Relaxed structures from a DFT study of interstitial H near the interface of amorphous Al2O3 on amorphous InGa3Zn2O8

They can include metastable forms and reference structures, such as a clean host or a free molecule. Learned potentials proposed many of the starting structures, and made any amorphous part.

A periodic cell (Al52Ga30HIn10O158Zn20, charge +1), relaxed in r2SCAN:
271
Lattice="11 0 0 0 11 0 0 0 25.3497" pbc="T T T"
Ga 8.406 3.906 0.249
O 7.928 9.395 0.275
O 0.3 9.907 0.328
In 2.54 3.944 0.428
Zn 7.643 0.362 0.748
Zn 3.614 0.768 0.693
O 5.651 7.233 0.816
O 1.637 7.581 0.946
Ga 5.591 5.229 0.997
Ga 3.532 7.344 0.977
Ga 9.616 9.091 0.99
O 3.743 5.487 1.124
O 5.795 3.208 1.234
O 8.989 5.459 1.174
In 0.036 6.174 1.234
O 9.015 2.804 1.617
O 3.332 10.077 1.608
O 2.969 2.328 1.678
Zn 10.966 2.85 1.702
O 0.369 0.951 1.801
Zn 1.466 10.189 1.963
O 6.302 0.358 2.17
O 9.004 10.575 2.168
O 0.84 4.445 2.308
O 9.936 7.783 2.333
Ga 6.064 2.094 2.632
O 6.038 5.507 2.824
Zn 8.366 6.403 2.806
O 3.95 7.836 2.769
O 7.312 8.002 3.13
Ga 10.245 0.389 3.264
Zn 8.745 3.651 3.3
Ga 5.661 7.295 3.308
Ga 3.867 9.803 3.368
Ga 2.852 2.034 3.469
In 7.303 10.026 3.485
O 0.386 9.862 3.623
O 1.013 6.722 3.795
O 2.797 0.291 3.943
O 4.666 2.518 3.877
O 7.298 2.456 3.95
Zn 4.819 4.57 3.941
Ga 10.785 8.081 3.959
Ga 1.302 4.812 4.066
O 10.011 1.932 4.296
O 8.748 5.224 4.325
Zn 2.84 7.131 4.341
O 5.418 9.78 4.352
O 1.78 2.943 4.594
O 3.135 5.205 4.67
O 8.731 10.718 4.905
O 2.977 8.925 5.015
O 5.164 7.228 5.135
Zn 1.648 10.353 5.141
Ga 8.313 1.547 5.244
Ga 5.497 2.434 5.588
O 5.913 4.245 5.643
O 10.085 8.008 5.625
O 0.545 4.725 5.803
Zn 10.692 2.96 5.902
Ga 4.651 8.872 5.95
O 6.663 1.117 6.109
In 7.818 4.995 6.23
Zn 4.812 5.885 6.41
O 8.754 2.876 6.532
In 2.452 3.873 6.537
Zn 10.767 6.338 6.609
O 4.037 2.421 6.729
In 9.146 9.571 6.685
O 0.588 10.309 6.691
O 4.556 10.46 6.97
O 7.104 9.157 7.158
O 0.955 2.486 7.446
O 1.383 7.057 7.439
Ga 6.334 10.802 7.43
O 9.218 5.731 7.497
O 6.331 6.015 7.634
O 3.661 5.096 7.741
Zn 1.496 0.612 7.769
O 4.243 8.05 7.759
Ga 0.884 8.742 7.76
O 8.836 0.241 8.083
Ga 4.437 1.923 8.449
O 10.141 8.83 8.45
In 8.042 2.229 8.512
Ga 3.87 9.786 8.643
O 6.128 1.195 8.698
Zn 2.906 6.712 8.712
In 6.203 7.824 8.756
O 3.147 0.729 8.877
Ga 5.452 4.835 8.936
O 2.05 9.506 8.91
O 7.133 4.017 9.089
Ga 0.378 2.75 9.224
Zn 8.786 5.144 9.27
O 9.66 3.233 9.546
O 5.533 9.738 9.559
O 0.262 0.873 9.69
O 4.502 3.3 9.655
O 1.626 3.965 9.821
Ga 9.592 10.945 9.789
O 4.862 6.312 9.943
Ga 9.53 7.906 9.91
O 7.804 7.315 9.96
Zn 1.925 0.03 10.357
O 10.091 6.236 10.378
Zn 6.299 0.26 10.566
O 8.212 1.021 10.558
O 2.137 6.924 10.625
Ga 3.089 3.344 10.821
O 9.81 9.48 10.971
In 0.768 5.399 11.199
O 3.031 9.803 11.311
O 2.45 1.744 11.494
In 9.16 2.608 11.676
Zn 7.85 6.316 11.726
Ga 4.429 6.373 11.747
Ga 2.21 8.302 11.887
O 5.311 1.037 12.047
O 3.536 4.675 12.034
O 0.011 3.53 12.057
O 8.206 4.466 12.13
O 6.08 6.908 12.387
Zn 3.671 0.175 12.524
O 10.281 1.051 12.793
Ga 1.057 1.548 12.758
Ga 9.86 9.113 12.826
O 8.507 7.845 12.948
O 3.497 7.473 12.974
O 0.639 8.336 12.981
O 0.678 5.644 13.301
Ga 6.184 1.872 13.394
O 1.952 0.051 13.474
Ga 6.742 8.244 13.514
O 8.029 2.111 13.613
O 5.99 3.683 13.663
Al 0.154 4.059 13.832
Zn 4.107 4.129 13.758
Al 7.83 4.095 13.818
O 6.57 10.038 13.761
O 1.36 2.774 14.039
Al 0.725 7.074 14.268
O 9.716 10.025 14.418
Ga 9.447 0.942 14.562
O 9.538 4.022 14.584
O 7.507 5.609 14.782
Al 3.755 7.505 14.805
O 4.207 5.704 15.004
O 5.522 1.365 15.105
O 5.775 7.615 15.072
O 3.376 9.309 15.078
Al 2.008 10.475 15.113
O 2.106 6.822 15.28
O 10.351 7.288 15.317
Al 6.486 10.848 15.296
O 3.31 3.427 15.501
Al 5.884 5.785 15.604
Al 8.794 6.494 15.71
Al 1.5 2.498 15.812
Al 2.541 5.128 15.838
O 8.082 0.368 15.902
O 10.557 1.896 15.883
O 0.833 4.287 15.873
Al 9.965 9.001 15.916
O 2.325 0.938 16.04
O 0.692 9.663 16.038
O 8.288 8.217 16.073
Al 4.817 2.7 16.156
Al 9.867 3.575 16.37
O 5.854 4.125 16.469
O 5.758 9.816 16.504
Al 6.607 8.217 16.701
Al 4.088 9.373 16.713
O 9.047 5.193 16.928
O 8.164 2.88 16.953
O 4.105 7.659 17.003
O 6.725 6.377 17.163
Al 7.372 4.426 17.352
Al 8.059 1.216 17.459
O 2.644 5.292 17.585
O 4.386 1.954 17.657
O 2.959 10.196 17.671
O 1.623 2.564 17.764
Al 1.192 9.633 17.769
Al 2.76 1.028 17.911
Al 2.922 6.966 18.104
O 10.265 9.127 18.135
O 10.405 3.476 18.198
O 1.478 7.965 18.232
O 6.623 0.642 18.319
Al 1.279 4.331 18.338
O 6.918 8.554 18.427
O 9.42 0.802 18.518
Al 10.997 1.8 18.537
O 0.98 0.22 18.588
O 0.222 5.737 18.621
Al 9.552 5.071 18.942
Al 7.34 6.85 18.892
Al 10.835 7.453 18.954
O 7.582 4.803 19.078
O 9.081 6.879 19.065
Al 5.214 1.593 19.21
Al 6.459 10.098 19.309
Al 9.491 10.218 19.375
O 3.488 0.958 19.675
O 3.56 6.763 19.725
O 4.842 9.37 19.676
O 6.041 2.944 20.137
O 1.996 4.223 20.06
O 6.086 6.499 20.111
O 0.55 1.9 20.254
O 7.977 9.961 20.264
Al 1.051 0.154 20.483
Al 6.245 4.736 20.532
O 5.805 0.486 20.614
Al 4.92 7.808 20.55
O 2.194 9.764 20.615
O 9.849 4.73 20.675
O 0.246 7.538 20.686
Al 3.878 10.503 20.68
Al 3.017 5.493 20.813
O 10.49 10.343 20.79
Al 1.397 3.028 21.242
O 4.463 4.643 21.419
Al 6.665 1.841 21.47
Al 0.097 5.854 21.523
Al 1.798 8.153 21.543
O 3.644 8.145 21.834
O 1.855 6.245 21.899
O 6.134 8.56 21.87
O 8.339 2.371 21.964
Al 7.601 9.538 21.951
O 7.263 4.906 22.057
Al 8.956 4.233 22.152
O 1.081 0.396 22.291
O 2.776 2.44 22.265
O 0.476 3.959 22.383
O 4.022 10.909 22.52
Al 10.675 10.173 22.591
Al 4.218 3.399 22.664
O 9.135 9.045 22.725
O 7.201 0.136 22.836
O 5.706 2.447 22.847
O 9.85 6.042 22.782
Al 2.564 0.811 23.049
O 0.891 8.826 23.064
Al 4.688 8.105 23.221
Al 8.537 1.395 23.46
Al 6.659 5.784 23.487
O 5.109 6.47 23.538
Al 9.315 7.477 23.578
Al 5.506 10.936 23.563
O 10.014 0.463 23.884
O 9.321 3.752 23.944
Al 0.091 3.925 24.061
O 7.659 7.125 24.108
O 5.587 9.294 24.261
O 4.123 3.534 24.421
O 3.228 8.378 24.598
O 2.156 0.529 24.711
Al 5.781 2.663 24.789
Al 1.054 8.438 24.809
O 5.157 0.96 24.93
O 7.594 1.928 24.875
O 6.715 4.578 24.851
O 0.975 5.122 24.973
O 10.326 7.727 25.011
H 3.449 9.255 24.959
O 0.53 2.56 25.09
Al 0.422 0.75 25.201
Al 6.705 8.235 25.163

A periodic cell (Al52Ga30HIn10O158Zn20, charge -1), relaxed in r2SCAN:
271
Lattice="11 0 0 0 11 0 0 0 25.3497" pbc="T T T"
Ga 8.35 3.864 0.234
O 7.818 9.341 0.223
O 0.352 9.937 0.291
In 2.47 3.807 0.383
Zn 7.209 0.241 0.473
Zn 3.506 0.633 0.682
O 5.602 7.084 0.663
Ga 9.582 9.134 0.923
Ga 5.529 5.147 0.958
Ga 3.396 7.196 1
O 8.921 5.472 1.144
O 5.786 3.149 1.189
O 3.663 5.343 1.183
In 10.95 6.196 1.235
O 1.513 7.726 1.201
O 2.965 2.269 1.709
O 8.886 2.853 1.697
O 0.311 1.044 1.778
Zn 10.832 2.92 1.778
Zn 1.443 9.628 1.932
O 3.218 10.244 1.985
O 6.263 0.331 2.195
O 9.006 10.49 2.172
O 9.867 7.798 2.33
O 0.704 4.518 2.377
Ga 6.043 2.077 2.613
Zn 8.294 6.424 2.745
O 3.918 7.758 2.726
O 6.002 5.471 2.795
O 7.212 7.992 3.056
Ga 10.283 0.371 3.156
Zn 8.566 3.752 3.309
Ga 5.591 7.257 3.298
In 7.305 10.002 3.439
Ga 2.798 2.028 3.489
O 0.383 9.836 3.635
Ga 3.861 10.036 3.639
O 4.642 2.549 3.858
Zn 4.731 4.573 3.885
O 0.961 6.77 3.934
O 7.234 2.439 3.994
Ga 10.685 8.085 3.974
Ga 1.246 4.867 4.104
O 10.013 1.816 4.319
O 8.681 5.297 4.338
Zn 2.817 7.185 4.296
O 2.885 0.471 4.398
O 5.463 9.81 4.47
O 1.727 3.002 4.581
O 3.103 5.242 4.701
O 8.609 10.67 4.964
O 5.151 7.234 5.147
O 2.98 8.95 5.067
Ga 8.319 1.519 5.234
Zn 1.564 10.339 5.161
Ga 5.512 2.472 5.548
O 5.897 4.289 5.616
O 10.002 8.002 5.65
Zn 10.717 2.917 5.844
O 0.511 4.722 5.856
Ga 4.657 8.848 6.015
O 6.672 1.197 6.192
In 7.793 5.016 6.249
Zn 4.785 5.859 6.388
O 8.772 2.887 6.507
In 2.443 3.87 6.53
Zn 10.733 6.345 6.611
O 4.071 2.466 6.739
In 9.108 9.573 6.712
O 0.516 10.294 6.726
O 4.549 10.452 7.031
O 7.073 9.161 7.239
O 0.962 2.458 7.442
Ga 6.324 10.826 7.413
O 9.178 5.769 7.523
O 1.327 7.063 7.493
O 6.29 6.035 7.647
Zn 1.515 0.588 7.755
O 3.636 5.105 7.754
O 4.211 8.052 7.81
Ga 0.841 8.749 7.8
O 8.83 0.254 8.1
Ga 4.447 1.925 8.446
In 8.03 2.228 8.476
O 10.101 8.854 8.501
O 6.12 1.167 8.744
Zn 2.877 6.711 8.717
Ga 3.863 9.793 8.701
In 6.175 7.826 8.806
O 3.142 0.753 8.894
Ga 5.426 4.84 8.927
O 2.024 9.55 8.904
O 7.115 4.011 9.049
Ga 0.367 2.742 9.205
Zn 8.772 5.132 9.279
O 9.649 3.23 9.542
O 0.241 0.883 9.719
O 4.497 3.304 9.66
O 5.484 9.698 9.669
O 1.607 3.961 9.828
Ga 9.584 10.939 9.801
O 4.859 6.302 9.974
O 7.782 7.319 9.999
Ga 9.505 7.909 9.951
Zn 1.906 0.055 10.365
O 10.062 6.232 10.405
Zn 6.307 0.242 10.585
O 8.214 1.012 10.584
O 2.1 6.933 10.624
Ga 3.081 3.351 10.822
O 9.802 9.484 11.008
In 0.749 5.396 11.208
O 3.006 9.809 11.304
O 2.455 1.749 11.501
In 9.178 2.592 11.684
Zn 7.868 6.308 11.752
Ga 4.455 6.367 11.777
Ga 2.211 8.299 11.893
O 3.54 4.675 12.044
O 5.32 1.035 12.063
O 0.011 3.537 12.08
O 8.212 4.452 12.127
O 6.101 6.901 12.417
Zn 3.685 0.167 12.515
O 10.303 1.042 12.817
Ga 1.075 1.544 12.776
Ga 9.873 9.124 12.864
O 3.518 7.489 12.972
O 8.531 7.839 12.974
O 0.65 8.347 12.996
O 0.674 5.664 13.305
Ga 6.203 1.862 13.407
O 1.984 0.052 13.483
Ga 6.77 8.244 13.542
O 8.047 2.108 13.62
O 6.007 3.676 13.659
Zn 4.126 4.119 13.764
Al 7.847 4.092 13.82
O 6.606 10.043 13.764
Al 0.184 4.073 13.862
O 1.408 2.791 14.025
Al 0.738 7.087 14.284
O 9.726 10.025 14.46
Ga 9.466 0.939 14.59
O 9.553 4.019 14.586
O 7.527 5.615 14.77
Al 3.79 7.527 14.819
O 4.235 5.715 14.991
O 5.544 1.359 15.115
O 5.804 7.618 15.085
O 3.446 9.33 15.085
Al 2.075 10.49 15.127
O 2.138 6.844 15.268
O 10.373 7.295 15.343
Al 6.516 10.842 15.309
O 3.348 3.441 15.509
Al 5.91 5.794 15.607
Al 8.806 6.503 15.719
Al 1.546 2.528 15.801
O 0.884 4.319 15.83
Al 2.582 5.156 15.835
O 8.095 0.385 15.918
O 10.593 1.919 15.867
O 2.371 0.974 16.024
Al 10 9.007 15.978
O 0.746 9.67 16.006
O 8.307 8.219 16.09
Al 4.846 2.696 16.17
Al 9.843 3.558 16.371
O 5.875 4.129 16.457
O 5.808 9.802 16.509
Al 6.644 8.211 16.75
Al 4.144 9.377 16.746
O 9.05 5.185 16.912
O 8.16 2.87 16.959
O 4.122 7.656 16.99
O 6.751 6.364 17.166
Al 7.384 4.43 17.358
Al 8.031 1.206 17.5
O 2.673 5.318 17.581
O 2.979 10.228 17.623
O 4.429 1.958 17.674
O 1.655 2.596 17.739
Al 1.241 9.652 17.735
Al 2.8 1.054 17.91
O 10.284 9.143 18.041
Al 2.95 6.994 18.123
O 10.435 3.499 18.166
O 1.502 7.99 18.204
Al 1.278 4.368 18.301
O 6.629 0.59 18.365
O 9.485 0.847 18.441
Al 0.036 1.826 18.497
O 0.215 5.775 18.506
O 6.913 8.511 18.477
O 1.006 0.232 18.552
Al 9.573 5.094 18.922
Al 10.858 7.466 18.922
Al 7.342 6.827 18.952
O 7.627 4.785 19.074
O 9.097 6.896 19.062
Al 5.264 1.54 19.235
Al 9.588 10.285 19.305
Al 6.46 9.983 19.488
O 4.743 9.352 19.589
O 3.47 0.972 19.667
O 3.544 6.811 19.75
O 1.926 4.294 20.038
O 6.04 6.406 20.084
O 0.57 1.92 20.208
O 6.136 2.841 20.166
O 8.108 10.144 20.166
Al 1.113 0.169 20.448
Al 6.262 4.649 20.523
O 5.729 0.403 20.65
O 9.925 4.765 20.643
O 0.333 7.518 20.636
Al 5.001 7.84 20.575
O 2.233 9.764 20.605
O 10.58 10.306 20.731
Al 3.917 10.526 20.69
Al 3.047 5.49 20.781
Al 1.349 3.081 21.214
O 4.464 4.557 21.297
O 6.423 8.689 21.354
Al 0.166 5.877 21.508
Al 1.862 8.176 21.518
Al 6.719 1.684 21.576
O 1.926 6.246 21.916
O 3.734 8.168 21.892
Al 7.742 9.676 21.857
O 8.434 2.433 21.958
O 7.34 4.893 21.984
Al 9.012 4.189 22.1
O 1.06 0.454 22.237
O 2.752 2.538 22.193
O 0.438 3.959 22.407
O 3.878 10.995 22.517
Al 4.241 3.408 22.634
Al 10.735 10.199 22.575
O 7.447 0.25 22.657
O 9.207 9.08 22.706
O 5.745 2.51 22.84
O 9.969 6.099 22.776
Al 2.479 0.97 23.016
O 0.947 8.855 23.035
O 5.104 6.194 23.339
Al 8.614 1.401 23.426
Al 6.716 5.681 23.428
Al 9.343 7.504 23.532
Al 4.272 7.67 23.468
O 10.087 0.503 23.906
O 9.289 3.895 23.951
O 7.684 7.06 24.008
O 5.506 8.929 24.009
Al 4.736 10.497 23.974
Al 0.041 4.084 24.088
O 4.087 3.422 24.407
O 2.927 7.745 24.598
O 2.078 0.923 24.687
Al 5.801 2.588 24.715
O 7.641 1.947 24.837
O 6.688 4.53 24.824
Al 1.147 8.376 24.774
H 3.528 10.078 24.948
O 5.303 0.826 24.979
O 1.002 5.232 25.002
O 10.331 7.76 24.998
Al 6.676 8.1 25.049
O 0.402 2.728 25.178
Al 0.391 0.844 25.265

A periodic cell (Al52Ga30HIn10O158Zn20, charge -1), relaxed in r2SCAN:
271
Lattice="11 0 0 0 11 0 0 0 25.3497" pbc="T T T"
Ga 8.344 3.916 0.228
O 0.329 9.897 0.244
In 2.501 3.881 0.432
O 5.468 7.061 0.499
Zn 7.548 0.328 0.694
Zn 3.627 0.664 0.681
Ga 9.622 9.12 0.85
Ga 5.507 5.203 0.972
Ga 3.472 7.289 1
O 5.779 3.223 1.203
O 8.919 5.464 1.183
O 1.531 7.71 1.196
O 3.638 5.402 1.269
In 10.963 6.2 1.258
O 8.957 2.802 1.593
O 0.323 0.972 1.736
O 2.968 2.265 1.669
Zn 10.905 2.849 1.666
H 6.444 8.919 1.691
O 3.282 10.092 1.718
Zn 1.441 9.664 1.891
O 8.968 10.517 2.083
O 6.29 0.421 2.188
O 0.725 4.446 2.322
O 9.825 7.82 2.287
Ga 6.033 2.137 2.625
O 6.006 5.568 2.796
Zn 8.278 6.321 2.828
O 3.985 7.794 2.775
Ga 10.241 0.348 3.124
Zn 8.754 3.59 3.295
In 7.241 9.828 3.294
Ga 3.849 9.828 3.429
Ga 2.805 2.003 3.453
Ga 5.662 7.331 3.492
O 0.352 9.827 3.571
O 7.409 7.769 3.747
O 4.614 2.59 3.847
Zn 4.714 4.627 3.846
O 0.909 6.71 3.845
Ga 10.664 8.07 3.933
O 7.232 2.505 3.985
O 2.895 0.336 4.128
Ga 1.207 4.797 4.065
O 9.952 1.825 4.252
O 8.825 5.14 4.332
Zn 2.781 7.111 4.28
O 5.399 9.65 4.389
O 1.689 2.902 4.569
O 3.038 5.166 4.65
O 8.566 10.632 4.85
O 2.874 8.903 5.011
Zn 1.572 10.368 5.084
Ga 8.252 1.462 5.179
O 4.94 7.168 5.223
Ga 5.487 2.489 5.526
O 5.884 4.303 5.601
O 10.085 8.021 5.653
Zn 10.678 2.871 5.835
O 0.488 4.678 5.823
Ga 4.507 8.833 5.995
O 6.596 1.139 6.094
In 7.817 4.957 6.177
O 8.73 2.82 6.482
In 2.414 3.851 6.5
Zn 4.778 5.79 6.468
Zn 10.723 6.312 6.572
In 9.044 9.557 6.63
O 0.521 10.331 6.647
O 4.049 2.456 6.719
O 4.473 10.431 6.998
O 7.04 9.16 7.231
O 0.944 2.44 7.425
Ga 6.254 10.807 7.351
O 9.158 5.74 7.479
O 1.28 7.065 7.482
Zn 1.521 0.571 7.731
O 6.292 5.992 7.687
Ga 0.796 8.768 7.705
O 3.564 5.074 7.772
O 4.156 8.046 7.84
O 8.828 0.25 8.036
Ga 4.429 1.932 8.432
In 8.03 2.201 8.467
O 10.066 8.893 8.46
O 6.103 1.159 8.682
Zn 2.821 6.696 8.694
Ga 3.82 9.784 8.706
In 6.145 7.823 8.787
O 1.964 9.579 8.843
O 3.133 0.757 8.898
Ga 5.465 4.822 8.989
O 7.13 3.972 9.117
Ga 0.363 2.725 9.187
Zn 8.768 5.114 9.243
O 9.651 3.223 9.524
O 0.218 0.877 9.709
O 4.499 3.292 9.667
O 5.453 9.703 9.651
Ga 9.579 10.898 9.729
O 1.595 3.944 9.829
Ga 9.494 7.91 9.902
O 4.868 6.287 9.992
O 7.764 7.346 9.989
Zn 1.864 0.046 10.345
O 10.044 6.229 10.362
Zn 6.298 0.242 10.543
O 8.211 0.99 10.537
O 2.075 6.919 10.61
Ga 3.072 3.348 10.818
O 9.808 9.471 10.98
In 0.719 5.385 11.187
O 2.974 9.801 11.268
O 2.448 1.742 11.5
In 9.161 2.582 11.654
Zn 7.862 6.312 11.725
Ga 4.457 6.357 11.784
Ga 2.193 8.285 11.871
O 5.321 1.023 12.046
O 3.537 4.667 12.047
O 10.993 3.529 12.072
O 8.211 4.456 12.126
O 6.1 6.89 12.433
Zn 3.668 0.168 12.472
O 10.295 1.043 12.808
Ga 1.068 1.541 12.773
Ga 9.868 9.124 12.836
O 3.508 7.49 12.958
O 8.528 7.839 12.967
O 0.645 8.343 12.988
O 0.661 5.657 13.291
Ga 6.193 1.861 13.393
O 1.982 0.048 13.48
Ga 6.77 8.242 13.541
O 8.039 2.107 13.604
O 5.998 3.674 13.665
Al 0.167 4.067 13.844
Zn 4.115 4.122 13.77
Al 7.841 4.095 13.816
O 6.601 10.04 13.773
O 1.391 2.787 14.03
Al 0.73 7.079 14.27
O 9.733 10.025 14.439
Ga 9.464 0.944 14.574
O 9.545 4.023 14.588
O 7.519 5.615 14.78
Al 3.775 7.52 14.798
O 4.229 5.718 14.999
O 5.542 1.367 15.113
O 5.793 7.627 15.09
O 3.421 9.316 15.088
Al 2.055 10.487 15.125
O 2.128 6.837 15.261
O 10.371 7.293 15.336
Al 6.509 10.851 15.308
O 3.335 3.446 15.517
Al 5.903 5.804 15.616
Al 8.805 6.504 15.715
Al 1.53 2.526 15.809
O 0.866 4.315 15.846
O 8.099 0.386 15.908
O 10.582 1.919 15.874
Al 2.567 5.158 15.853
O 2.353 0.966 16.034
Al 9.997 9.008 15.951
O 0.732 9.673 16.028
O 8.307 8.226 16.08
Al 4.843 2.709 16.165
Al 9.862 3.578 16.376
O 5.871 4.141 16.474
O 5.791 9.815 16.512
Al 6.642 8.227 16.741
Al 4.126 9.368 16.735
O 9.055 5.199 16.92
O 8.167 2.887 16.957
O 4.128 7.658 17.026
O 6.75 6.388 17.172
Al 7.388 4.442 17.366
Al 8.058 1.223 17.476
O 2.668 5.325 17.602
O 2.981 10.216 17.645
O 4.412 1.965 17.665
O 1.651 2.598 17.756
Al 1.229 9.648 17.763
Al 2.788 1.045 17.913
O 10.287 9.146 18.09
O 10.425 3.495 18.186
Al 2.961 6.996 18.163
O 1.499 7.98 18.221
O 6.635 0.625 18.326
Al 1.292 4.363 18.345
O 9.469 0.84 18.475
Al 0.03 1.83 18.524
O 6.956 8.56 18.463
O 1.009 0.246 18.563
O 0.218 5.758 18.566
Al 7.348 6.855 18.938
Al 10.857 7.461 18.949
Al 9.566 5.088 18.956
O 7.619 4.81 19.083
O 9.098 6.897 19.077
Al 5.245 1.575 19.219
Al 9.56 10.271 19.341
Al 6.481 10.075 19.399
O 3.501 0.953 19.67
O 4.831 9.357 19.658
O 3.542 6.828 19.803
O 6.093 2.925 20.126
O 1.962 4.276 20.07
O 6.054 6.462 20.086
O 0.578 1.927 20.238
O 8.072 10.107 20.229
Al 1.104 0.18 20.465
Al 6.237 4.721 20.547
O 5.818 0.479 20.618
O 2.205 9.761 20.566
O 9.889 4.735 20.678
O 0.301 7.521 20.667
Al 5.013 7.845 20.684
Al 3.887 10.477 20.683
Al 3.031 5.512 20.833
O 10.557 10.352 20.757
Al 1.388 3.063 21.254
O 4.449 4.574 21.332
Al 6.678 1.828 21.494
Al 1.848 8.178 21.537
Al 0.127 5.875 21.555
O 6.365 8.621 21.617
O 1.897 6.273 21.945
O 3.695 8.274 21.91
Al 7.723 9.6 21.904
O 8.356 2.378 21.981
O 7.281 4.923 22.045
Al 8.961 4.262 22.159
O 1.126 0.424 22.26
O 2.77 2.482 22.258
O 0.496 4.014 22.407
O 4.027 10.966 22.481
Al 10.74 10.189 22.581
Al 4.22 3.425 22.66
O 9.22 9.065 22.689
O 7.201 0.142 22.832
O 5.71 2.491 22.834
O 9.83 6.08 22.76
Al 2.591 0.851 23.042
O 0.939 8.854 23.028
O 5.076 6.386 23.196
Al 8.547 1.381 23.466
Al 6.65 5.827 23.472
Al 4.335 7.905 23.506
Al 5.476 10.815 23.537
Al 9.277 7.505 23.582
O 10.06 0.501 23.857
O 9.33 3.807 23.957
Al 0.091 3.986 24.085
O 7.624 7.16 24.143
O 5.466 9.169 24.19
O 4.106 3.533 24.422
O 2.969 7.96 24.628
O 2.182 0.583 24.695
Al 5.777 2.639 24.751
O 6.68 4.577 24.803
Al 1.164 8.367 24.765
O 5.184 0.903 24.894
O 7.589 1.95 24.854
O 0.966 5.181 25.015
O 10.376 7.695 24.971
O 0.573 2.605 25.077
Al 0.468 0.754 25.219
Al 6.644 8.313 25.264
O 8.023 9.492 25.312
